Relaxed structures from a DFT study of the etch step *Ga + *AsH2 + HCl(g) → *Ga-Cl + AsH3(g) (HCl turning AsH2 into AsH3; once the site has reacted with 1 HCl) on GaAs(110), with one OH on each top Ga and one H on each top As

They can include metastable forms and reference structures, such as a clean host or a free molecule. Learned potentials proposed many of the starting structures, and made any amorphous part.

A slab (As29Cl2Ga30H23O12), relaxed in r2SCAN+rVV10 with the first 42 atoms held:
96
Lattice="11.9803 0 0 0 11.2952 0 0 0 27.5" pbc="T T F"
H 0.693 4.458 6.005
H 4.683 4.457 6.003
H 8.671 4.458 6
H 0.688 10.106 6.002
H 4.677 10.106 6
H 8.676 10.107 6.001
O 3.862 4.509 6.504
O 7.853 4.507 6.505
O 11.853 4.505 6.507
O 3.858 10.156 6.504
O 7.857 10.155 6.505
O 11.848 10.156 6.504
H 2.028 2.266 6.864
H 6.022 2.264 6.863
H 10.014 2.266 6.864
H 2.027 7.912 6.863
H 6.022 7.912 6.863
H 10.016 7.911 6.863
Ga 0.007 5.607 7.942
Ga 4 5.609 7.94
Ga 7.993 5.608 7.94
Ga 0.006 11.257 7.94
Ga 3.999 11.257 7.94
Ga 7.994 11.256 7.94
As 2.003 1.36 8.065
As 5.997 1.359 8.065
As 9.991 1.36 8.066
As 2.004 7.007 8.065
As 5.997 7.007 8.065
As 9.991 7.006 8.065
Ga 1.995 2.848 10.015
Ga 5.989 2.847 10.014
Ga 9.982 2.848 10.015
As 0 4.254 9.992
As 3.993 4.253 9.988
As 7.986 4.253 9.988
Ga 1.995 8.495 10.015
Ga 5.989 8.495 10.014
Ga 9.983 8.493 10.014
As -0.001 9.901 9.988
As 3.993 9.901 9.988
As 7.987 9.9 9.988
As 1.987 1.407 11.995
As 5.987 1.371 11.969
As 9.985 1.403 11.975
Ga 4.003 5.656 11.985
Ga 7.988 5.68 11.98
Ga 11.978 5.676 11.971
As 2.001 7.062 11.993
As 5.984 7.088 12.008
As 9.984 7.094 11.999
Ga -0.001 11.276 12.018
Ga 3.964 11.27 12.036
Ga 7.996 11.286 11.981
Ga 6.064 2.893 13.841
Ga 10.004 2.848 13.931
Ga 1.991 2.864 13.946
As 11.978 4.264 13.935
As 4.028 4.205 13.956
As 8.032 4.288 13.98
Ga 1.956 8.432 14.019
Ga 5.969 8.476 14.032
Ga 9.992 8.542 13.977
As 7.95 9.902 13.987
As 0.012 9.925 14.059
As 3.952 9.861 14.07
Cl 6.155 1.555 15.77
Ga 8.104 0.097 15.906
As 10.095 1.417 15.867
As 1.991 6.829 15.911
As 5.991 6.945 15.947
As 10.005 7.053 15.902
As 1.934 1.55 15.983
Ga 4.018 5.485 16.014
Ga 11.911 5.53 16.027
Ga 8.05 5.625 16.055
Ga 3.401 10.934 16.208
Ga 0.134 11.093 16.275
O 1.822 9.985 16.741
H 9.837 2.357 17.016
H 2.125 2.498 17.132
H 10.04 7.942 17.116
H 2.028 7.628 17.178
H 5.959 7.837 17.16
O 4.141 4.278 17.358
O 11.795 4.418 17.443
O 8.367 4.582 17.501
O 8.003 10.589 17.506
H 1.767 9.75 17.675
O 11.355 10.238 17.682
H 7.612 4.044 17.761
H 10.895 4.403 17.793
H 7.101 10.39 17.784
Cl 4.708 10.485 17.902
H 10.45 10.502 17.883
H 3.859 4.623 18.21

A slab (As29Cl2Ga30H23O12), relaxed in r2SCAN+rVV10 with the first 42 atoms held:
96
Lattice="11.9803 0 0 0 11.2952 0 0 0 27.5" pbc="T T F"
H 0.693 4.458 6.005
H 4.683 4.457 6.003
H 8.671 4.458 6
H 0.688 10.106 6.002
H 4.677 10.106 6
H 8.676 10.107 6.001
O 3.862 4.509 6.504
O 7.853 4.507 6.505
O 11.853 4.505 6.507
O 3.858 10.156 6.504
O 7.857 10.155 6.505
O 11.848 10.156 6.504
H 2.028 2.266 6.864
H 6.022 2.264 6.863
H 10.014 2.266 6.864
H 2.027 7.912 6.863
H 6.022 7.912 6.863
H 10.016 7.911 6.863
Ga 0.007 5.607 7.942
Ga 4 5.609 7.94
Ga 7.993 5.608 7.94
Ga 0.006 11.257 7.94
Ga 3.999 11.257 7.94
Ga 7.994 11.256 7.94
As 2.003 1.36 8.065
As 5.997 1.359 8.065
As 9.991 1.36 8.066
As 2.004 7.007 8.065
As 5.997 7.007 8.065
As 9.991 7.006 8.065
Ga 1.995 2.848 10.015
Ga 5.989 2.847 10.014
Ga 9.982 2.848 10.015
As 0 4.254 9.992
As 3.993 4.253 9.988
As 7.986 4.253 9.988
Ga 1.995 8.495 10.015
Ga 5.989 8.495 10.014
Ga 9.983 8.493 10.014
As -0.001 9.901 9.988
As 3.993 9.901 9.988
As 7.987 9.9 9.988
As 1.993 1.405 11.998
As 5.978 1.379 11.976
As 9.982 1.398 11.97
Ga 4.003 5.636 12.001
Ga 0.011 5.664 11.98
Ga 7.984 5.704 11.959
As 2.006 7.057 11.978
As 5.973 7.088 12.006
As 9.995 7.089 11.999
Ga 0.003 11.277 12.007
Ga 7.983 11.29 11.986
Ga 3.965 11.26 12.054
Ga 6.082 2.902 13.851
Ga 9.995 2.913 13.867
Ga 2.027 2.819 13.983
As 0.034 4.245 13.952
As 4.033 4.212 14.003
As 8.026 4.328 13.954
Ga 1.964 8.437 13.982
Ga 5.941 8.459 14.042
Ga 9.98 8.53 13.982
As 0.003 9.918 14.034
As 7.931 9.885 13.982
As 3.943 9.866 14.112
As 9.981 1.511 15.817
Cl 6.266 1.598 15.772
As 1.959 6.886 15.882
As 9.99 7.036 15.911
As 2.009 1.389 15.977
Ga 11.921 5.548 16.019
As 5.985 6.947 15.97
Ga 8.136 11.266 15.959
Ga 11.92 0.069 16.055
Ga 3.98 5.546 16.06
Ga 8.029 5.616 16.059
Ga 3.517 10.794 16.384
H 9.88 2.385 17.033
H 1.958 7.842 17.043
H 10.019 7.925 17.123
H 1.941 2.296 17.173
H 5.991 7.862 17.165
O 11.938 4.431 17.442
O 2.29 9.833 17.389
O 4.064 4.437 17.483
O 8.336 4.526 17.47
O 8.291 10.288 17.452
O 11.45 10.367 17.49
Cl 5.249 10.586 17.694
H 7.542 4.094 17.803
H 0.288 9.966 17.819
H 9.204 10.363 17.772
H 11.084 4.413 17.89
H 3.269 4.46 18.024
H 2.75 9.603 18.205

A slab (As29Cl2Ga30H23O12), relaxed in r2SCAN+rVV10 with the first 42 atoms held:
96
Lattice="11.9803 0 0 0 11.2952 0 0 0 27.5" pbc="T T F"
H 0.693 4.458 6.005
H 4.682 4.457 6.003
H 8.671 4.458 6
H 0.688 10.106 6.002
H 4.677 10.106 6
H 8.676 10.107 6.001
O 3.862 4.509 6.504
O 7.853 4.507 6.505
O 11.853 4.505 6.507
O 3.858 10.156 6.504
O 7.857 10.155 6.505
O 11.848 10.156 6.504
H 2.028 2.266 6.864
H 6.022 2.264 6.863
H 10.014 2.266 6.864
H 2.027 7.912 6.863
H 6.022 7.912 6.863
H 10.016 7.911 6.863
Ga 0.007 5.608 7.942
Ga 4 5.609 7.94
Ga 7.993 5.608 7.94
Ga 0.006 11.257 7.94
Ga 3.999 11.257 7.94
Ga 7.994 11.256 7.94
As 2.003 1.36 8.065
As 5.998 1.359 8.064
As 9.991 1.36 8.066
As 2.004 7.007 8.065
As 5.997 7.007 8.065
As 9.991 7.006 8.065
Ga 1.995 2.848 10.015
Ga 5.989 2.847 10.014
Ga 9.982 2.848 10.015
As 0 4.254 9.992
As 3.993 4.253 9.988
As 7.986 4.253 9.988
Ga 1.995 8.494 10.015
Ga 5.989 8.495 10.014
Ga 9.983 8.494 10.014
As -0.001 9.901 9.988
As 3.993 9.901 9.988
As 7.987 9.9 9.988
As 1.995 1.401 11.974
As 5.99 1.373 11.969
As 9.993 1.408 11.994
Ga 0.002 5.679 11.968
Ga 3.989 5.675 11.984
Ga 7.974 5.654 11.986
As 1.998 7.093 12.002
As 5.993 7.087 12.007
As 9.977 7.061 11.989
Ga 0.002 11.275 12.019
Ga 3.983 11.282 11.986
Ga 8.012 11.277 12.03
Ga 5.914 2.896 13.841
Ga 1.978 2.845 13.93
Ga 9.974 2.867 13.944
As 11.978 4.252 13.924
As 7.945 4.217 13.967
As 3.945 4.288 13.988
Ga 10.025 8.439 14.007
Ga 1.994 8.527 13.994
Ga 6.016 8.483 14.023
As 4.029 9.901 13.997
As 8.029 9.866 14.06
As 11.976 9.919 14.06
Cl 5.844 1.536 15.758
Ga 3.883 0.102 15.917
As 1.883 1.413 15.865
As 9.973 6.847 15.9
As 1.966 7.015 15.913
As 5.986 6.964 15.939
As 10.04 1.548 15.979
Ga 0.025 5.524 15.997
Ga 7.949 5.508 16.043
Ga 3.956 5.62 16.071
Ga 8.577 10.93 16.199
Ga 11.848 11.091 16.271
O 10.157 9.987 16.736
H 2.087 2.348 17.027
H 9.818 2.492 17.128
H 1.906 7.906 17.125
H 9.958 7.635 17.173
H 6.017 7.848 17.156
O 0.254 4.365 17.376
O 8.069 4.447 17.498
O 4.094 4.556 17.521
O 3.972 10.583 17.511
H 10.211 9.757 17.672
O 0.619 10.241 17.685
H 7.209 4.182 17.841
H 4.873 10.393 17.801
H 3.242 4.381 17.933
H 1.528 10.498 17.883
Cl 7.276 10.49 17.901
H 11.576 4.465 18.07

A slab (As29Cl2Ga30H23O12), relaxed in r2SCAN+rVV10 with the first 42 atoms held:
96
Lattice="11.9803 0 0 0 11.2952 0 0 0 27.5" pbc="T T F"
H 0.69 4.46 6
H 4.68 4.46 6
H 8.67 4.46 6
H 0.69 10.11 6
H 4.68 10.11 6
H 8.68 10.11 6
O 3.86 4.51 6.5
O 7.85 4.51 6.51
O 11.85 4.51 6.51
O 3.86 10.16 6.5
O 7.86 10.15 6.5
O 11.85 10.16 6.5
H 2.03 2.27 6.86
H 6.02 2.26 6.86
H 10.01 2.27 6.86
H 2.03 7.91 6.86
H 6.02 7.91 6.86
H 10.02 7.91 6.86
Ga 0.01 5.61 7.94
Ga 4 5.61 7.94
Ga 7.99 5.61 7.94
Ga 0.01 11.26 7.94
Ga 4 11.26 7.94
Ga 7.99 11.26 7.94
As 2 1.36 8.07
As 6 1.36 8.06
As 9.99 1.36 8.07
As 2 7.01 8.07
As 6 7.01 8.06
As 9.99 7.01 8.06
Ga 2 2.85 10.02
Ga 5.99 2.85 10.01
Ga 9.98 2.85 10.02
As 0 4.25 9.99
As 3.99 4.25 9.99
As 7.99 4.25 9.99
Ga 2 8.49 10.01
Ga 5.99 8.49 10.01
Ga 9.98 8.49 10.01
As 0 9.9 9.99
As 3.99 9.9 9.99
As 7.99 9.9 9.99
As 1.996 1.401 11.978
As 5.991 1.373 11.964
As 9.99 1.407 11.997
Ga 0.004 5.674 11.968
Ga 3.989 5.675 11.985
Ga 7.974 5.653 11.988
As 1.997 7.094 11.998
As 5.993 7.082 12.004
As 9.978 7.057 11.988
Ga 0 11.277 12.018
Ga 3.984 11.282 11.985
Ga 8.013 11.272 12.035
Ga 5.913 2.894 13.838
Ga 1.977 2.845 13.935
Ga 9.975 2.87 13.942
As -0.001 4.257 13.932
As 7.943 4.215 13.967
As 3.944 4.288 13.989
Ga 10.027 8.435 14.005
Ga 1.992 8.541 13.978
Ga 6.012 8.467 14.031
As 4.033 9.902 13.995
As 8.026 9.856 14.063
As 11.969 9.924 14.057
Cl 5.843 1.54 15.756
Ga 3.885 0.1 15.917
As 1.887 1.411 15.869
As 9.977 6.844 15.901
As 1.971 7.042 15.898
As 10.041 1.547 15.974
Ga 0.048 5.544 16.004
Ga 7.96 5.503 16.043
As 5.981 6.942 15.952
Ga 3.934 5.615 16.074
Ga 8.581 10.926 16.197
Ga 11.855 11.089 16.274
O 10.164 9.987 16.737
H 2.1 2.346 17.029
H 9.79 2.488 17.12
H 1.913 7.927 17.115
H 9.95 7.638 17.17
H 6.015 7.835 17.164
O 0.352 4.446 17.417
O 8.121 4.44 17.496
O 3.947 4.537 17.517
O 3.985 10.57 17.505
H 10.216 9.751 17.671
O 0.624 10.238 17.69
H 7.277 4.119 17.833
H 4.888 10.395 17.797
H 3.065 4.455 17.9
H 1.532 10.496 17.891
Cl 7.283 10.5 17.903
H 11.583 4.371 18.015

A slab (As29Cl2Ga30H23O12), relaxed in r2SCAN+rVV10 with the first 42 atoms held:
96
Lattice="11.9803 0 0 0 11.2952 0 0 0 27.5" pbc="T T F"
H 0.69 4.46 6
H 4.68 4.46 6
H 8.67 4.46 6
H 0.69 10.11 6
H 4.68 10.11 6
H 8.68 10.11 6
O 3.86 4.51 6.5
O 7.85 4.51 6.51
O 11.85 4.51 6.51
O 3.86 10.16 6.5
O 7.86 10.15 6.5
O 11.85 10.16 6.5
H 2.03 2.27 6.86
H 6.02 2.26 6.86
H 10.01 2.27 6.86
H 2.03 7.91 6.86
H 6.02 7.91 6.86
H 10.02 7.91 6.86
Ga 0.01 5.61 7.94
Ga 4 5.61 7.94
Ga 7.99 5.61 7.94
Ga 0.01 11.26 7.94
Ga 4 11.26 7.94
Ga 7.99 11.26 7.94
As 2 1.36 8.07
As 6 1.36 8.06
As 9.99 1.36 8.07
As 2 7.01 8.07
As 6 7.01 8.06
As 9.99 7.01 8.06
Ga 2 2.85 10.02
Ga 5.99 2.85 10.01
Ga 9.98 2.85 10.02
As 0 4.25 9.99
As 3.99 4.25 9.99
As 7.99 4.25 9.99
Ga 2 8.49 10.01
Ga 5.99 8.49 10.01
Ga 9.98 8.49 10.01
As 0 9.9 9.99
As 3.99 9.9 9.99
As 7.99 9.9 9.99
As 5.986 1.371 11.948
Ga 8.006 0.003 11.964
As 1.992 1.394 11.989
As 9.993 1.402 11.986
Ga 0.009 5.66 11.984
Ga 3.98 5.655 11.992
Ga 7.985 5.692 11.97
As 2.001 7.09 12.019
As 5.967 7.086 12.003
As 9.994 7.073 11.987
Ga 0.004 11.261 12.013
Ga 3.969 11.258 12.073
Ga 6.054 2.941 13.773
Ga 9.957 2.849 13.944
As 11.968 4.216 13.945
As 7.988 9.866 13.923
Ga 1.993 2.825 13.951
As 4.003 4.218 13.978
As 8.017 4.323 13.974
Ga 5.959 8.517 13.999
Ga 10.008 8.474 13.988
As 0.01 9.887 14.034
Ga 2.018 8.448 14.076
As 3.982 9.945 14.197
Cl 6.152 1.59 15.654
As 1.871 1.418 15.943
As 9.874 1.408 15.92
As 1.985 6.814 15.935
As 5.984 7.037 15.917
As 9.982 6.985 15.942
Ga 7.932 11.272 15.876
Ga 4.074 5.54 16.046
Ga 11.923 5.495 16.01
Ga 7.957 5.625 16.085
Ga 11.851 11.289 16.065
Ga 3.516 10.992 16.47
H 1.762 2.349 17.121
H 9.799 2.299 17.125
H 1.978 7.7 17.144
H 5.972 7.941 17.118
H 10.052 7.906 17.131
O 7.412 10.217 17.217
O 11.884 4.251 17.329
O 2.579 9.673 17.348
O 4.555 4.528 17.466
O 7.974 4.495 17.486
O 11.751 10.197 17.487
H 0.676 9.875 17.641
H 3.987 3.778 17.665
H 7.071 4.276 17.752
H 6.846 10.658 17.864
H 11.316 4.497 18.068
Cl 4.731 0.344 18.21
H 2.92 9.665 18.251

A slab (As29Cl2Ga30H23O12), relaxed in r2SCAN+rVV10 with the first 42 atoms held:
96
Lattice="11.9803 0 0 0 11.2952 0 0 0 27.5" pbc="T T F"
H 0.693 4.458 6.005
H 4.683 4.457 6.003
H 8.671 4.458 6
H 0.688 10.106 6.002
H 4.677 10.106 6
H 8.676 10.107 6.001
O 3.862 4.509 6.504
O 7.853 4.507 6.505
O 11.853 4.505 6.507
O 3.858 10.156 6.504
O 7.857 10.155 6.505
O 11.848 10.156 6.504
H 2.028 2.266 6.864
H 6.022 2.264 6.863
H 10.014 2.266 6.864
H 2.027 7.912 6.863
H 6.022 7.912 6.863
H 10.016 7.911 6.863
Ga 0.007 5.607 7.942
Ga 4 5.609 7.94
Ga 7.993 5.608 7.94
Ga 0.006 11.257 7.94
Ga 3.999 11.257 7.94
Ga 7.994 11.256 7.94
As 2.003 1.36 8.065
As 5.997 1.359 8.065
As 9.991 1.36 8.066
As 2.004 7.007 8.065
As 5.997 7.007 8.065
As 9.991 7.006 8.065
Ga 1.995 2.848 10.015
Ga 5.989 2.847 10.014
Ga 9.982 2.848 10.015
As 0 4.254 9.992
As 3.993 4.253 9.988
As 7.986 4.253 9.988
Ga 1.995 8.495 10.015
Ga 5.989 8.495 10.014
Ga 9.983 8.493 10.014
As -0.001 9.901 9.988
As 3.993 9.901 9.988
As 7.987 9.9 9.988
Ga 7.999 0.023 11.981
As 2.013 1.39 11.973
As 5.959 1.368 11.962
As 9.995 1.417 11.993
Ga 0.017 5.652 11.997
Ga 3.993 5.666 11.983
Ga 7.978 5.677 11.984
As 2.001 7.077 12.008
As 5.979 7.097 12.011
As 9.988 7.068 12.004
Ga 0.006 11.287 12.004
Ga 3.96 11.192 12.054
Ga 6.011 2.951 13.783
Ga 2.043 2.808 13.941
Ga 5.829 8.622 13.946
Ga 9.992 2.864 13.954
As 0.037 4.222 13.989
As 3.995 4.269 14.019
As 8.014 4.291 14.003
Ga 2.115 8.53 13.987
Ga 9.977 8.472 14.008
As 0.017 9.846 13.988
As 7.947 9.88 13.961
As 3.943 10.105 14.198
Cl 6.095 1.582 15.79
As 6.005 7.121 15.847
As 10.01 1.382 15.924
As 2.033 6.977 15.932
As 9.984 6.96 15.949
Ga 8.027 11.274 15.918
As 1.978 1.433 16.023
Ga 0.029 5.573 16.023
Ga 0.032 11.183 16.006
Ga 7.919 5.64 16.081
Ga 4.097 5.653 16.076
H 1.559 2.482 17.03
Ga 3.987 0.599 17.09
H 9.943 2.276 17.133
H 2.005 7.875 17.14
H 10.037 7.886 17.136
H 5.977 7.959 17.094
O 0.026 4.319 17.342
O 4.585 10.236 17.287
O 11.944 10.013 17.388
O 7.443 10.477 17.432
O 7.806 4.547 17.504
O 4.648 4.719 17.518
H 5.526 10.261 17.543
H 6.871 4.434 17.736
H 4.129 3.97 17.833
H 11.726 4.656 18.198
H 0.129 10.412 18.248
H 7.769 10.899 18.234
Cl 4.304 1.812 18.873
